Relaxed crystal structures

Ba3Nb4O12 (P4/mmm), relaxed in PBEsol:
{"group": "P4/mmm", "cell": {"a": 4.022, "c": 16.21}, "sites": [["Ba", "1c", 0.5, 0.5, 0], ["Ba", "2h", 0.5, 0.5, 0.259], ["Nb", "2g", 0, 0, 0.127], ["Nb", "2g", 0, 0, 0.3833], ["O", "1a", 0, 0, 0], ["O", "2g", 0, 0, 0.2503], ["O", "1b", 0, 0, 0.5], ["O", "4i", 0, 0.5, 0.125], ["O", "4i", 0, 0.5, 0.3713]]}
